Relaxed structures: Fm-3m TmN(100) on P63mc AlN(10-10)

4 cells of TmN(100) on 3 of AlN(10-10), with [001] along [0001]; the film is strained by +4.1% and −2.6% in the plane and +0.0% along its normal. The learned potential PET-MAD placed the film on the substrate, for up to three pairs of terminations. DFT then relaxed up to 6 Å on each side of the interface, with the rest of the substrate held and the rest of the film rigid, and the same atoms of each slab alone.

The interface (42 Al, 82 N and 40 Tm atoms), relaxed in r2SCAN+rVV10:
164
Lattice="0 4.9718 0 -9.3047 0 0 0 0 56" pbc="T T F"
N -6.205 3.088 7.328
N -3.103 3.088 7.328
N -0.002 3.088 7.328
Al -6.206 4.838 7.524
Al -3.104 4.838 7.524
Al -0.003 4.838 7.524
Al -7.755 2.504 8.094
Al -4.653 2.504 8.094
Al -1.552 2.504 8.094
N -7.756 0.605 8.157
N -4.655 0.605 8.157
N -1.553 0.605 8.157
N -7.755 3.065 9.967
N -4.654 3.065 9.967
N -1.552 3.065 9.967
Al -7.755 4.949 10.003
Al -4.654 4.949 10.003
Al -1.552 4.949 10.003
Al -6.204 2.49 10.85
Al -3.103 2.49 10.85
Al -0.001 2.49 10.85
N -6.205 0.586 10.854
N -3.103 0.586 10.854
N -0.002 0.586 10.854
N -6.203 3.066 12.648
N -3.102 3.066 12.648
N 0 3.066 12.648
Al -6.203 4.963 12.648
Al -3.102 4.963 12.648
Al 0 4.963 12.648
N -7.754 0.58 13.543
N -4.652 0.58 13.543
N -1.551 0.58 13.543
Al -7.754 2.478 13.543
Al -4.652 2.478 13.543
Al -1.551 2.478 13.543
N -7.754 3.066 15.334
N -4.652 3.066 15.334
N -1.551 3.066 15.334
Al -7.754 4.963 15.334
Al -4.652 4.963 15.334
Al -1.551 4.963 15.334
N -6.203 0.58 16.229
N -3.102 0.58 16.229
N 0 0.58 16.229
Al -6.203 2.478 16.229
Al -3.102 2.478 16.229
Al 0 2.478 16.229
N -6.203 3.066 18.02
N -3.102 3.066 18.02
N 0 3.066 18.02
Al -6.203 4.963 18.02
Al -3.102 4.963 18.02
Al 0 4.963 18.02
N -7.754 0.58 18.915
N -4.652 0.58 18.915
N -1.551 0.58 18.915
Al -7.754 2.478 18.915
Al -4.652 2.478 18.915
Al -1.551 2.478 18.915
Al -7.755 0.004 20.694
Al -4.612 0 20.727
Al -1.592 0.001 20.728
N -7.755 3.072 20.702
N -4.594 3.07 20.722
N -1.61 3.071 20.722
N -6.189 0.597 21.538
N -0.015 0.596 21.54
Al -6.153 2.48 21.518
Al -0.052 2.48 21.52
N -3.103 0.562 21.711
Al -3.102 2.467 21.76
Al -6.199 0.033 23.346
Al -0.006 0.033 23.349
N -6.172 3.122 23.303
N -0.034 3.122 23.306
Al -3.103 4.968 23.613
Al -7.754 2.395 23.737
N -3.103 3.034 23.697
N -7.754 0.68 24.1
N -4.736 0.574 24.308
N -1.47 0.573 24.309
Al -4.826 2.426 24.422
Al -1.382 2.426 24.424
N -5.366 2.668 26.342
N -0.851 2.667 26.346
Tm -5.394 0.155 26.49
Tm -0.825 0.154 26.494
Tm -7.762 2.695 26.776
Tm -3.109 2.74 26.847
N -7.762 4.872 26.897
N -3.109 4.965 26.912
N -7.762 2.616 29.037
Tm -7.762 0.16 29.061
Tm -3.11 0.172 29.096
N -5.434 0.268 29.132
N -0.785 0.268 29.132
Tm -5.438 2.6 29.148
N -3.11 2.649 29.089
Tm -0.781 2.6 29.148
N -7.762 0.153 31.477
Tm -5.436 0.153 31.477
N -3.11 0.153 31.477
Tm -0.784 0.153 31.477
Tm -7.762 2.639 31.477
N -5.436 2.639 31.477
Tm -3.11 2.639 31.477
N -0.784 2.639 31.477
Tm -7.762 0.153 33.866
N -5.436 0.153 33.866
Tm -3.11 0.153 33.866
N -0.784 0.153 33.866
N -7.762 2.639 33.866
Tm -5.436 2.639 33.866
N -3.11 2.639 33.866
Tm -0.784 2.639 33.866
N -7.762 0.153 36.255
Tm -5.436 0.153 36.255
N -3.11 0.153 36.255
Tm -0.784 0.153 36.255
Tm -7.762 2.639 36.255
N -5.436 2.639 36.255
Tm -3.11 2.639 36.255
N -0.784 2.639 36.255
Tm -7.762 0.153 38.644
N -5.436 0.153 38.644
Tm -3.11 0.153 38.644
N -0.784 0.153 38.644
N -7.762 2.639 38.644
Tm -5.436 2.639 38.644
N -3.11 2.639 38.644
Tm -0.784 2.639 38.644
N -7.762 0.153 41.033
Tm -5.436 0.153 41.033
N -3.11 0.153 41.033
Tm -0.784 0.153 41.033
Tm -7.762 2.639 41.033
N -5.436 2.639 41.033
Tm -3.11 2.639 41.033
N -0.784 2.639 41.033
Tm -7.762 0.153 43.422
N -5.436 0.153 43.422
Tm -3.11 0.153 43.422
N -0.784 0.153 43.422
N -7.762 2.639 43.422
Tm -5.436 2.639 43.422
N -3.11 2.639 43.422
Tm -0.784 2.639 43.422
N -7.763 0.152 45.928
Tm -5.437 0.154 45.908
N -3.11 0.152 45.928
Tm -0.785 0.154 45.908
Tm -7.763 2.64 45.908
N -5.437 2.638 45.928
Tm -3.111 2.64 45.908
N -0.784 2.638 45.928
Tm -7.763 0.15 48.321
Tm -3.111 0.15 48.321
N -5.437 0.151 48.27
N -0.784 0.151 48.27
N -7.763 2.637 48.27
Tm -5.437 2.636 48.321
N -3.111 2.637 48.27
Tm -0.784 2.636 48.321

The strained slab of Fm-3m TmN(100) alone (40 N and 40 Tm atoms), relaxed in r2SCAN+rVV10:
80
Lattice="0 4.9718 0 -9.3047 0 0 0 0 35.84" pbc="T T F"
Tm -5.443 0.161 7.243
Tm -0.79 0.164 7.243
Tm -7.769 2.648 7.243
Tm -3.116 2.647 7.243
N -7.769 0.173 7.276
N -3.116 0.174 7.276
N -5.443 2.66 7.276
N -0.79 2.657 7.276
N -5.443 0.168 9.546
N -0.79 0.168 9.546
N -7.769 2.654 9.546
N -3.116 2.654 9.546
Tm -7.769 0.163 9.563
Tm -3.116 0.162 9.563
Tm -5.443 2.648 9.563
Tm -0.79 2.649 9.563
N -7.769 0.166 11.947
Tm -5.443 0.166 11.947
N -3.116 0.166 11.947
Tm -0.79 0.166 11.947
Tm -7.769 2.652 11.947
N -5.443 2.652 11.947
Tm -3.116 2.652 11.947
N -0.79 2.652 11.947
Tm -7.769 0.166 14.336
N -5.443 0.166 14.336
Tm -3.116 0.166 14.336
N -0.79 0.166 14.336
N -7.769 2.652 14.336
Tm -5.443 2.652 14.336
N -3.116 2.652 14.336
Tm -0.79 2.652 14.336
N -7.769 0.166 16.725
Tm -5.443 0.166 16.725
N -3.116 0.166 16.725
Tm -0.79 0.166 16.725
Tm -7.769 2.652 16.725
N -5.443 2.652 16.725
Tm -3.116 2.652 16.725
N -0.79 2.652 16.725
Tm -7.769 0.166 19.114
N -5.443 0.166 19.114
Tm -3.116 0.166 19.114
N -0.79 0.166 19.114
N -7.769 2.652 19.114
Tm -5.443 2.652 19.114
N -3.116 2.652 19.114
Tm -0.79 2.652 19.114
N -7.769 0.166 21.503
Tm -5.443 0.166 21.503
N -3.116 0.166 21.503
Tm -0.79 0.166 21.503
Tm -7.769 2.652 21.503
N -5.443 2.652 21.503
Tm -3.116 2.652 21.503
N -0.79 2.652 21.503
Tm -7.769 0.166 23.892
N -5.443 0.166 23.892
Tm -3.116 0.166 23.892
N -0.79 0.166 23.892
N -7.769 2.652 23.892
Tm -5.443 2.652 23.892
N -3.116 2.652 23.892
Tm -0.79 2.652 23.892
N -7.769 0.165 26.399
Tm -5.444 0.166 26.378
N -3.117 0.165 26.399
Tm -0.791 0.166 26.378
Tm -7.77 2.652 26.378
N -5.443 2.651 26.399
Tm -3.118 2.652 26.378
N -0.791 2.651 26.399
N -5.444 0.164 28.741
N -0.791 0.164 28.741
N -7.77 2.649 28.741
N -3.117 2.649 28.741
Tm -7.77 0.162 28.792
Tm -3.117 0.162 28.792
Tm -5.444 2.648 28.792
Tm -0.791 2.648 28.792
